Relaxed structures: Cmcm Hf3AlN(001) on Pm-3m LaPd3(110)

5 cells of Hf3AlN(001) on 4 of LaPd3(110), with [5-10] along [1-12]; the film is strained by +4.5% and +1.6% in the plane and −1.7% along its normal. The learned potential PET-MAD placed the film on the substrate, for up to three pairs of terminations. DFT then relaxed up to 6 Å on each side of the interface, with the rest of the substrate held and the rest of the film rigid, and the same atoms of each slab alone.

The interface (15 Al, 45 Hf, 16 La, 15 N and 48 Pd atoms), relaxed in r2SCAN+rVV10:
139
Lattice="8.3675 5.9167 0 -8.3675 5.9167 0 0 0 38.4" pbc="T T F"
La 0.005 0.014 7.589
La -4.179 5.93 7.589
La 0.005 5.93 7.589
La 4.189 5.93 7.589
Pd -4.182 2.962 7.814
Pd 0.001 2.962 7.814
Pd 4.185 2.962 7.814
Pd 0.001 8.879 7.814
Pd -6.271 4.492 9.017
Pd -2.088 4.492 9.017
Pd 2.096 4.492 9.017
Pd 6.28 4.492 9.017
Pd -6.273 7.349 9.016
Pd -2.089 7.349 9.016
Pd 2.094 7.349 9.016
Pd 6.278 7.349 9.016
Pd 0.004 0.005 10.496
Pd -4.18 5.921 10.496
Pd 0.004 5.922 10.496
Pd 4.188 5.921 10.496
La -4.186 2.961 10.611
La -0.003 2.961 10.611
La 4.181 2.961 10.611
La -0.003 8.878 10.611
Pd -6.277 4.446 12.044
Pd -2.093 4.446 12.044
Pd 2.09 4.446 12.044
Pd 6.274 4.446 12.044
Pd -6.275 7.391 12.048
Pd -2.091 7.391 12.048
Pd 2.092 7.391 12.048
Pd 6.276 7.391 12.048
Pd -0.019 2.968 13.503
La -4.184 5.884 13.531
La 0.03 5.918 13.524
La 4.185 5.943 13.504
La 8.339 5.917 13.524
Pd -4.183 8.868 13.503
Pd 0.021 8.885 13.502
Pd -4.183 3.009 13.622
Pd -6.273 7.395 14.921
Pd -2.093 7.394 14.92
Pd 2.131 4.423 14.982
Pd 6.239 4.42 14.98
Pd 2.177 7.45 14.991
Pd 6.195 7.449 14.992
Pd -6.286 4.52 15.101
Pd -2.077 4.519 15.096
La -0.023 2.909 16.359
La -4.183 8.819 16.392
La 0.03 8.823 16.357
Pd 4.189 5.795 16.53
Pd 0.289 5.78 16.602
Pd 8.083 5.775 16.6
La -4.177 3.262 16.746
Pd -4.181 5.997 16.897
Pd 1.767 1.256 17.691
Pd -1.767 7.184 17.691
Pd 2.285 7.219 17.758
Pd 6.095 7.216 17.76
Pd 2.356 4.334 18.343
Pd 6.027 4.332 18.34
Pd -1.072 4.324 18.58
Pd 1.104 10.239 18.57
Hf 4.194 6.118 19.533
Al 0.921 2.718 19.637
Hf 0.726 6.185 19.622
Hf 7.667 6.182 19.617
Al -0.896 8.638 19.636
Al -4.167 8.69 19.629
Al -2.598 2.723 19.747
Al 2.623 8.639 19.748
Hf -5.693 6.106 19.786
Hf -2.646 6.106 19.79
Hf -0.822 4.171 21.499
Hf 2.528 4.22 21.481
Hf 5.867 4.222 21.481
Hf 0.849 10.088 21.497
Hf -4.171 4.178 21.618
N 0.829 5.704 21.819
N 4.197 5.717 21.793
N 7.564 5.704 21.817
N -5.839 5.704 21.927
N -2.502 5.703 21.929
Hf 0.85 1.284 22.193
Hf -4.171 7.229 22.225
Hf -0.824 7.202 22.194
Hf 2.525 7.166 22.211
Hf 5.869 7.167 22.211
Al -0.827 2.798 24.029
Al 2.514 2.823 24.032
Hf 0.847 5.182 24.026
Hf 4.197 5.184 24.023
Al -2.488 8.74 24.032
Al 0.854 8.716 24.028
Hf -0.82 11.099 24.025
Hf -5.856 5.178 24.054
Hf -2.485 5.178 24.055
Al 4.197 8.692 24.051
Hf 0.849 1.28 25.825
Hf -4.172 7.197 25.825
Hf -0.825 7.197 25.825
Hf 2.522 7.197 25.825
Hf 5.869 7.197 25.825
N -5.842 5.71 26.21
N -2.495 5.71 26.21
N 0.852 5.71 26.21
N 4.199 5.71 26.21
N 7.546 5.71 26.21
Hf -4.169 4.226 26.584
Hf -0.822 4.226 26.584
Hf 2.525 4.226 26.584
Hf 5.872 4.226 26.584
Hf 0.852 10.142 26.584
Al -2.494 2.696 28.389
Al 0.853 2.696 28.389
Hf -5.843 6.209 28.378
Hf -2.496 6.209 28.378
Hf 0.851 6.209 28.378
Hf 4.198 6.209 28.378
Hf 7.545 6.209 28.378
Al -4.168 8.613 28.389
Al -0.821 8.613 28.389
Al 2.526 8.613 28.389
Hf -4.168 4.247 30.211
Hf -0.821 4.247 30.211
Hf 2.526 4.247 30.211
Hf 5.873 4.247 30.211
Hf 0.853 10.164 30.211
N -5.848 5.754 30.66
N -2.5 5.754 30.66
N 0.847 5.754 30.66
N 4.194 5.754 30.66
N 7.54 5.754 30.66
Hf 0.848 1.294 30.82
Hf -4.173 7.211 30.82
Hf -0.826 7.211 30.82
Hf 2.521 7.211 30.82
Hf 5.868 7.211 30.82

The strained slab of Cmcm Hf3AlN(001) alone (15 Al, 45 Hf and 15 N atoms), relaxed in r2SCAN+rVV10:
75
Lattice="8.3675 5.9167 0 -8.3675 5.9167 0 0 0 25.6" pbc="T T F"
Al -2.494 2.648 7.195
Al 0.854 2.648 7.194
Al -4.167 8.565 7.194
Al -0.819 8.564 7.195
Al 2.526 8.564 7.195
Hf -5.84 6.171 7.387
Hf -2.494 6.172 7.387
Hf 0.854 6.171 7.387
Hf 4.201 6.171 7.387
Hf 7.548 6.172 7.387
Hf -4.167 4.177 9.032
Hf -0.82 4.177 9.032
Hf 2.527 4.177 9.032
Hf 5.874 4.176 9.032
Hf 0.854 10.094 9.032
N -5.84 5.707 9.466
N -2.493 5.707 9.466
N 0.854 5.707 9.466
N 4.201 5.707 9.466
N 7.548 5.707 9.466
Hf 0.854 1.271 9.848
Hf -4.167 7.188 9.848
Hf -0.82 7.188 9.848
Hf 2.527 7.188 9.848
Hf 5.874 7.188 9.848
Al -0.82 2.822 11.611
Al 2.527 2.822 11.611
Hf -5.84 5.162 11.612
Hf -2.493 5.162 11.612
Hf 0.854 5.162 11.612
Hf 4.201 5.162 11.612
Al -2.494 8.738 11.61
Al 0.854 8.738 11.611
Al 4.2 8.738 11.61
Hf -0.82 11.079 11.612
Hf 0.853 1.272 13.396
Hf -4.168 7.188 13.396
Hf -0.821 7.188 13.396
Hf 2.526 7.188 13.396
Hf 5.873 7.188 13.396
N -5.839 5.702 13.781
N -2.492 5.702 13.781
N 0.855 5.702 13.781
N 4.202 5.702 13.781
N 7.549 5.702 13.781
Hf -4.165 4.217 14.155
Hf -0.818 4.217 14.155
Hf 2.529 4.217 14.155
Hf 5.876 4.217 14.155
Hf 0.855 10.133 14.155
Hf -5.839 6.2 15.948
Hf -2.492 6.2 15.948
Hf 0.855 6.2 15.948
Hf 4.202 6.2 15.948
Hf 7.549 6.2 15.948
Al -2.491 2.687 15.96
Al 0.856 2.687 15.96
Al -4.164 8.604 15.96
Al -0.817 8.604 15.96
Al 2.53 8.604 15.96
Hf -4.164 4.238 17.782
Hf -0.817 4.238 17.782
Hf 2.53 4.238 17.782
Hf 5.877 4.238 17.782
Hf 0.857 10.155 17.782
N -5.844 5.746 18.23
N -2.497 5.746 18.23
N 0.85 5.746 18.23
N 4.197 5.746 18.23
N 7.544 5.746 18.23
Hf 0.852 1.285 18.391
Hf -4.169 7.202 18.391
Hf -0.822 7.202 18.391
Hf 2.525 7.202 18.391
Hf 5.872 7.202 18.391

The interface (15 Al, 45 Hf, 16 La, 15 N and 48 Pd atoms), relaxed in r2SCAN+rVV10:
139
Lattice="8.3675 5.9167 0 -8.3675 5.9167 0 0 0 38.4" pbc="T T F"
La 0.005 0.014 7.581
La -4.179 5.93 7.581
La 0.005 5.93 7.581
La 4.189 5.93 7.581
Pd -4.182 2.962 7.805
Pd 0.001 2.962 7.805
Pd 4.185 2.962 7.805
Pd 0.001 8.879 7.805
Pd -6.271 4.492 9.009
Pd -2.088 4.492 9.009
Pd 2.096 4.492 9.009
Pd 6.28 4.492 9.009
Pd -6.273 7.349 9.008
Pd -2.089 7.349 9.008
Pd 2.094 7.349 9.008
Pd 6.278 7.349 9.008
Pd 0.004 0.005 10.487
Pd -4.18 5.921 10.487
Pd 0.004 5.922 10.487
Pd 4.188 5.921 10.487
La -4.186 2.961 10.603
La -0.003 2.961 10.603
La 4.181 2.961 10.603
La -0.003 8.878 10.603
Pd -6.277 4.446 12.036
Pd -2.093 4.446 12.036
Pd 2.09 4.446 12.036
Pd 6.274 4.446 12.036
Pd -6.275 7.391 12.04
Pd -2.091 7.391 12.04
Pd 2.092 7.391 12.04
Pd 6.276 7.391 12.04
Pd 0.043 2.954 13.509
La -4.177 5.928 13.516
La -0.008 5.928 13.516
Pd 4.14 8.871 13.508
Pd 4.125 2.95 13.556
La -8.311 5.893 13.558
La 4.126 5.892 13.558
Pd 0.058 8.867 13.556
Pd -2.092 10.15 14.729
Pd -2.093 1.577 14.793
Pd -2.092 4.432 14.997
Pd 2.059 4.402 15.046
Pd -6.18 7.448 15.041
Pd -2.093 7.423 15.017
Pd 1.995 7.448 15.041
Pd 2.123 10.318 15.046
La -0.053 2.814 16.419
La 4.234 8.732 16.418
Pd -4.093 5.97 16.474
Pd -0.092 5.97 16.474
La 4.34 3.189 16.708
La -0.158 9.105 16.707
Pd 6.275 5.733 16.85
Pd -7.853 5.943 16.772
Pd 3.668 5.944 16.773
Pd -2.092 4.565 17.81
Pd -5.867 4.365 17.856
Pd 1.681 4.365 17.856
Pd -2.093 7.3 17.88
Pd -5.899 7.41 17.946
Pd 1.713 7.41 17.946
Pd -2.096 1.949 18.414
Hf -3.896 5.985 19.415
Hf -0.289 5.985 19.414
Hf 6.275 5.562 19.482
Hf -7.257 5.892 19.574
Hf 3.071 5.892 19.574
N 4.607 4.295 19.951
N -5.457 4.464 20.029
N 1.27 4.464 20.029
N -2.095 4.576 20.043
N -0.425 10.211 19.951
Hf 2.903 2.926 20.263
Hf -3.763 3.054 20.287
Hf -0.424 3.054 20.285
Hf -2.093 8.7 20.292
Hf 1.278 8.843 20.263
Al 6.274 7.233 22.023
Al 1.196 1.371 22.081
Hf 4.613 4.868 22.142
Hf -2.093 5.04 22.137
Al -3.818 7.3 22.088
Al -0.368 7.3 22.088
Al 2.985 7.287 22.082
Hf -0.432 10.785 22.142
Hf -5.484 4.973 22.153
Hf 1.297 4.971 22.153
Hf -3.749 2.894 23.854
Hf -0.437 2.894 23.854
Hf 2.904 2.872 23.884
Hf -2.093 8.769 23.885
Hf 1.278 8.789 23.884
N -5.44 4.368 24.296
N -2.093 4.368 24.296
N 1.254 4.368 24.296
N 4.601 4.368 24.296
N -0.419 10.285 24.296
Hf -7.116 5.852 24.681
Hf -3.769 5.852 24.681
Hf -0.422 5.852 24.681
Hf 2.925 5.852 24.681
Hf 6.272 5.852 24.681
Al -0.417 1.494 26.445
Al -5.437 7.411 26.445
Al -2.09 7.411 26.445
Al 1.257 7.411 26.445
Al 4.604 7.411 26.445
Hf -5.439 3.846 26.462
Hf -2.092 3.846 26.462
Hf 1.255 3.846 26.462
Hf 4.602 3.845 26.462
Hf -0.418 9.762 26.462
Hf -7.115 5.856 28.224
Hf -3.768 5.856 28.224
Hf -0.421 5.856 28.224
Hf 2.926 5.856 28.224
Hf 6.273 5.856 28.224
N -5.44 4.389 28.593
N -2.093 4.389 28.593
N 1.254 4.389 28.593
N 4.601 4.389 28.593
N -0.42 10.305 28.593
Hf -3.765 2.872 29.018
Hf -0.418 2.872 29.018
Hf 2.929 2.872 29.018
Hf -2.092 8.788 29.018
Hf 1.255 8.788 29.018
Hf -5.444 4.894 30.684
Hf -2.097 4.894 30.684
Hf 1.25 4.894 30.684
Hf 4.597 4.894 30.684
Hf -0.424 10.811 30.684
Al 1.252 1.377 30.86
Al -3.769 7.293 30.86
Al -0.421 7.293 30.86
Al 2.925 7.293 30.86
Al 6.272 7.293 30.86

The strained slab of Cmcm Hf3AlN(001) alone (15 Al, 45 Hf and 15 N atoms), relaxed in r2SCAN+rVV10:
75
Lattice="8.3675 5.9167 0 -8.3675 5.9167 0 0 0 25.6" pbc="T T F"
Hf -7.114 5.886 7.208
Hf -3.766 5.886 7.208
Hf -0.42 5.886 7.208
Hf 2.927 5.886 7.207
Hf 6.274 5.886 7.208
N -5.44 4.434 7.375
N -2.093 4.434 7.375
N 1.254 4.435 7.375
N 4.601 4.434 7.375
N -0.419 10.351 7.375
Hf -3.766 2.954 7.843
Hf -0.419 2.954 7.843
Hf 2.928 2.954 7.844
Hf -2.093 8.87 7.843
Hf 1.254 8.87 7.843
Al 1.254 1.397 9.629
Al -3.766 7.314 9.629
Al -0.419 7.314 9.629
Al 2.928 7.315 9.629
Al 6.275 7.314 9.629
Hf -5.44 4.934 9.656
Hf -2.093 4.934 9.656
Hf 1.254 4.935 9.656
Hf 4.601 4.935 9.656
Hf -0.42 10.851 9.656
Hf -3.766 2.889 11.425
Hf -0.419 2.889 11.425
Hf 2.928 2.889 11.425
Hf -2.092 8.806 11.425
Hf 1.255 8.806 11.425
N -5.439 4.38 11.824
N -2.093 4.38 11.824
N 1.254 4.38 11.824
N 4.601 4.38 11.824
N -0.419 10.296 11.824
Hf -7.115 5.864 12.21
Hf -3.768 5.864 12.21
Hf -0.421 5.864 12.21
Hf 2.926 5.864 12.21
Hf 6.273 5.864 12.21
Al -0.416 1.506 13.974
Hf -5.438 3.857 13.991
Hf -2.091 3.857 13.991
Hf 1.256 3.857 13.991
Hf 4.603 3.857 13.991
Al -5.437 7.422 13.974
Al -2.09 7.422 13.974
Al 1.257 7.422 13.974
Al 4.604 7.422 13.974
Hf -0.418 9.774 13.991
Hf -7.114 5.868 15.753
Hf -3.767 5.868 15.753
Hf -0.42 5.868 15.753
Hf 2.927 5.868 15.753
Hf 6.274 5.868 15.753
N -5.44 4.4 16.121
N -2.093 4.4 16.121
N 1.254 4.4 16.121
N 4.601 4.4 16.121
N -0.419 10.317 16.121
Hf -3.765 2.883 16.547
Hf -0.418 2.883 16.547
Hf 2.929 2.883 16.547
Hf -2.091 8.8 16.547
Hf 1.256 8.8 16.547
Hf -5.444 4.906 18.213
Hf -2.097 4.906 18.213
Hf 1.25 4.906 18.213
Hf 4.597 4.906 18.213
Hf -0.424 10.822 18.213
Al 1.252 1.388 18.389
Al -3.768 7.305 18.389
Al -0.421 7.305 18.389
Al 2.926 7.305 18.389
Al 6.273 7.305 18.389

The interface (15 Al, 45 Hf, 16 La, 15 N and 48 Pd atoms), relaxed in r2SCAN+rVV10:
139
Lattice="8.3675 5.9167 0 -8.3675 5.9167 0 0 0 38.4" pbc="T T F"
Pd -6.277 6.893 7.283
Pd -2.094 6.893 7.283
Pd 2.09 6.893 7.283
Pd 6.274 6.893 7.283
La 0.005 2.943 8.198
La -4.179 8.859 8.198
La 0.005 8.859 8.198
La 4.189 8.859 8.198
Pd -4.184 5.822 8.556
Pd -0.001 5.822 8.556
Pd 4.183 5.822 8.556
Pd -0.001 11.739 8.556
Pd -2.091 4.38 9.814
Pd 2.093 4.38 9.814
Pd -2.091 10.296 9.814
Pd 2.093 10.296 9.814
Pd -2.09 1.546 9.918
Pd 2.094 1.546 9.918
Pd -2.09 7.462 9.918
Pd 2.094 7.462 9.918
Pd -4.182 2.982 11.276
Pd 0.002 2.982 11.276
Pd 4.186 2.982 11.276
Pd 0.002 8.898 11.276
La 0.001 -0.001 11.362
La -4.183 5.916 11.362
La 0.001 5.916 11.362
La 4.184 5.916 11.362
Pd -2.092 1.479 12.807
Pd 2.092 1.479 12.807
Pd -6.276 4.438 12.807
Pd -2.092 4.438 12.807
Pd 2.092 4.438 12.807
Pd 6.276 4.438 12.807
Pd -2.092 7.396 12.807
Pd 2.092 7.396 12.807
La -0.004 8.862 14.202
La 4.19 8.862 14.19
Pd 0.025 0.025 14.337
La 0.019 2.962 14.298
La 4.169 2.963 14.301
Pd -4.201 5.941 14.337
Pd -0.011 5.918 14.32
Pd 4.195 5.917 14.315
Pd -6.271 4.485 15.678
Pd -2.134 4.512 15.681
Pd 6.327 4.512 15.684
Pd 2.085 7.344 15.737
Pd -2.003 1.506 15.814
Pd 2.103 1.486 15.841
Pd 2.089 4.489 15.777
Pd -2.171 7.424 15.818
Pd 0.043 8.742 17.092
Pd 4.143 8.732 17.062
La -0.185 5.94 17.295
La 4.348 5.934 17.263
Pd 0.105 2.894 17.439
La -8.226 5.96 17.427
La -4.288 5.954 17.431
Pd -4.26 8.806 17.463
Pd -2.28 3.931 18.336
Pd 2.114 9.754 18.327
Pd -1.893 9.909 18.355
Pd 2.098 4.42 18.548
Hf 2.152 2.171 19.773
Hf 0.481 8.306 19.845
Hf 3.836 8.324 19.834
Hf -1.205 2.249 19.896
Hf -2.859 8.146 19.889
N 0.458 0.771 20.185
N -4.524 6.68 20.183
N -1.156 6.78 20.199
N 5.466 6.797 20.212
N 2.16 6.916 20.287
Hf -6.218 5.234 20.603
Hf -2.814 5.247 20.617
Hf 7.122 5.259 20.628
Hf 0.507 5.352 20.648
Hf 3.805 5.36 20.634
Hf 0.493 1.311 22.411
Al -4.517 3.734 22.405
Al -1.148 3.695 22.399
Al 2.162 3.661 22.354
Hf -4.551 7.219 22.408
Hf -1.188 7.283 22.437
Hf 5.494 7.29 22.442
Al -2.914 9.607 22.394
Al 0.456 9.647 22.406
Hf 2.156 7.34 22.457
Hf -6.213 5.212 24.192
Hf -2.851 5.214 24.184
Hf 0.499 5.219 24.163
Hf 3.815 5.22 24.162
Hf 7.161 5.213 24.182
N 0.482 0.791 24.59
N -4.539 6.707 24.59
N -1.192 6.707 24.59
N 2.155 6.707 24.59
N 5.502 6.707 24.59
Hf -1.194 2.275 24.976
Hf 2.153 2.275 24.976
Hf -2.868 8.191 24.976
Hf 0.479 8.191 24.976
Hf 3.826 8.191 24.976
Al -2.862 3.833 26.74
Al 0.485 3.833 26.74
Al 3.832 3.833 26.74
Al -1.189 9.75 26.74
Al 2.158 9.75 26.74
Hf -7.885 6.185 26.757
Hf -4.538 6.185 26.757
Hf -1.191 6.185 26.757
Hf 2.156 6.185 26.757
Hf 5.503 6.185 26.757
Hf -1.193 2.279 28.519
Hf 2.154 2.279 28.519
Hf -2.867 8.196 28.519
Hf 0.48 8.196 28.519
Hf 3.827 8.196 28.519
N 0.481 0.811 28.887
N -4.539 6.728 28.887
N -1.192 6.728 28.887
N 2.155 6.728 28.887
N 5.502 6.728 28.887
Hf -6.211 5.211 29.313
Hf -2.864 5.211 29.313
Hf 0.483 5.211 29.313
Hf 3.83 5.211 29.313
Hf 7.177 5.211 29.313
Hf 0.477 1.317 30.979
Hf -4.543 7.233 30.979
Hf -1.196 7.233 30.979
Hf 2.151 7.233 30.979
Hf 5.498 7.233 30.979
Al -4.541 3.716 31.155
Al -1.194 3.716 31.155
Al 2.153 3.716 31.155
Al -2.867 9.633 31.155
Al 0.48 9.633 31.155
